Relaxed structures: P63/mmc Zr(0001) on Fm-3m InTe(111)

7 cells of Zr(0001) on 4 of InTe(111), with [1-540] along [10-1]; the film is strained by +2.4% and +2.4% in the plane and −1.5% along its normal. The learned potential PET-MAD placed the film on the substrate, for up to three pairs of terminations. DFT then relaxed up to 6 Å on each side of the interface, with the rest of the substrate held and the rest of the film rigid, and the same atoms of each slab alone.

The interface (In16Te16Zr35), relaxed in r2SCAN+rVV10:
67
Lattice="8.7645 0 0 -4.3823 7.5903 0 0 0 40.32" pbc="T T F"
In 0.006 2.531 7.454
In 4.389 2.531 7.454
In -2.185 6.326 7.454
In 2.197 6.326 7.454
Te 2.192 1.264 9.399
Te 6.574 1.264 9.399
Te 0.001 5.059 9.399
Te 4.383 5.059 9.399
In -2.189 3.793 11.2
In 2.193 3.793 11.2
In -4.38 7.588 11.2
In 0.002 7.588 11.2
Te 0 2.53 13.025
Te 4.382 2.53 13.025
Te -2.191 6.325 13.025
Te 2.191 6.325 13.025
In 2.191 1.265 14.815
In 6.573 1.265 14.815
In 0 5.06 14.815
In 4.382 5.06 14.815
Te 6.557 3.813 16.539
Te -4.334 7.538 16.543
Te 4.388 0.098 16.553
Te 2.076 3.781 16.561
In 2.233 6.308 18.418
In -0.065 2.375 18.539
In 4.355 2.643 18.51
In -1.961 6.257 18.548
Te 2.233 1.254 20.672
Te 0.504 4.684 20.732
Te 4.502 5.614 20.747
Te 6.049 1.016 20.761
Zr 2.221 6.282 22.762
Zr 4.049 0.817 22.93
Zr 1.63 3.03 22.913
Zr -3.429 7.428 22.922
Zr 7.339 2.078 23.01
Zr 4.782 3.953 22.986
Zr -1.093 5.25 22.962
Zr 7.795 0.094 25.362
Zr 2.21 1.237 25.417
Zr 5.363 2.285 25.43
Zr -0.259 3.423 25.425
Zr 2.854 4.54 25.366
Zr -2.788 5.572 25.433
Zr 0.41 6.599 25.353
Zr 4.1 0.88 27.928
Zr 7.23 1.964 27.928
Zr 1.595 3.048 27.928
Zr 4.726 4.133 27.928
Zr -0.909 5.217 27.928
Zr 2.221 6.301 27.928
Zr -3.413 7.386 27.928
Zr 7.856 0.157 30.507
Zr 2.222 1.242 30.507
Zr 5.352 2.326 30.507
Zr -0.282 3.41 30.507
Zr 2.848 4.495 30.507
Zr -2.786 5.579 30.507
Zr 0.344 6.663 30.507
Zr 4.095 0.878 32.903
Zr 7.225 1.962 32.903
Zr 1.591 3.047 32.903
Zr 4.721 4.131 32.903
Zr -0.914 5.215 32.903
Zr 2.217 6.3 32.903
Zr -3.418 7.384 32.903

The strained slab of P63/mmc Zr(0001) alone (Zr35), relaxed in r2SCAN+rVV10:
35
Lattice="8.7645 0 0 -4.3823 7.5903 0 0 0 23.04" pbc="T T F"
Zr 4.047 0.874 6.562
Zr 7.178 1.958 6.561
Zr 1.542 3.042 6.561
Zr 4.672 4.127 6.56
Zr -0.963 5.212 6.563
Zr 2.168 6.295 6.562
Zr -3.466 7.378 6.561
Zr 7.846 0.167 8.939
Zr 2.212 1.25 8.938
Zr 5.343 2.336 8.938
Zr -0.291 3.419 8.94
Zr 2.839 4.502 8.939
Zr -2.797 5.588 8.94
Zr 0.334 6.673 8.939
Zr 4.086 0.875 11.522
Zr 7.216 1.959 11.522
Zr 1.582 3.044 11.522
Zr 4.712 4.128 11.522
Zr -0.922 5.212 11.522
Zr 2.208 6.297 11.522
Zr -3.426 7.381 11.522
Zr 7.843 0.153 14.101
Zr 2.208 1.237 14.101
Zr 5.339 2.321 14.101
Zr -0.296 3.406 14.101
Zr 2.834 4.49 14.101
Zr -2.8 5.574 14.101
Zr 0.33 6.659 14.101
Zr 4.081 0.873 16.496
Zr 7.211 1.958 16.496
Zr 1.577 3.042 16.496
Zr 4.707 4.126 16.496
Zr -0.927 5.211 16.496
Zr 2.203 6.295 16.496
Zr -3.431 7.379 16.496

The interface (In16Te16Zr35), relaxed in r2SCAN+rVV10:
67
Lattice="8.7645 0 0 -4.3823 7.5903 0 0 0 38.4" pbc="T T F"
Te 2.189 1.25 6.735
Te 6.571 1.25 6.735
Te -0.002 5.045 6.735
Te 4.38 5.045 6.735
In 2.191 3.779 8.117
In 6.573 3.779 8.117
In 0 7.574 8.117
In 4.382 7.574 8.117
Te -0.002 2.534 10.212
Te 4.381 2.534 10.212
Te -2.193 6.329 10.212
Te 2.189 6.329 10.212
In 2.191 1.265 11.877
In 6.573 1.265 11.877
In 0 5.06 11.877
In 4.382 5.06 11.877
Te 0 0 13.667
Te 4.382 0 13.667
Te -2.191 3.795 13.667
Te 2.191 3.795 13.667
In -0.066 2.483 15.488
In 4.396 2.547 15.532
In 2.262 6.309 15.5
In -2.206 6.394 15.488
Te 0.051 5.04 17.394
Te 6.564 1.194 17.539
Te 2.196 1.351 17.484
Te 4.525 5.065 17.547
In -1.913 3.673 19.14
In 2.245 4.03 19.14
In -0.239 7.454 19.148
In 0.044 0.031 19.172
Zr 0.039 5.027 21.453
Zr 3.175 6.084 21.623
Zr -2.469 7.215 21.648
Zr -0.644 1.791 21.663
Zr 5.064 0.698 21.795
Zr 2.552 2.825 21.796
Zr 5.628 3.937 21.79
Zr 0.58 3.265 24.084
Zr -1.756 5.419 24.066
Zr 1.298 6.373 24.075
Zr 4.393 7.559 24.102
Zr 3.132 1.019 24.175
Zr 6.303 2.126 24.188
Zr 3.799 4.354 24.173
Zr 5.042 0.7 26.665
Zr -0.593 1.784 26.665
Zr 2.538 2.869 26.665
Zr 5.668 3.953 26.665
Zr 0.034 5.037 26.665
Zr 3.164 6.122 26.665
Zr -2.471 7.206 26.665
Zr 3.164 1.062 29.245
Zr 6.295 2.147 29.245
Zr 0.66 3.231 29.245
Zr 3.79 4.315 29.245
Zr -1.844 5.399 29.245
Zr 1.286 6.484 29.245
Zr -4.348 7.568 29.245
Zr 5.037 0.699 31.64
Zr -0.597 1.783 31.64
Zr 2.533 2.867 31.64
Zr 5.663 3.952 31.64
Zr 0.029 5.036 31.64
Zr 3.159 6.12 31.64
Zr -2.475 7.205 31.64
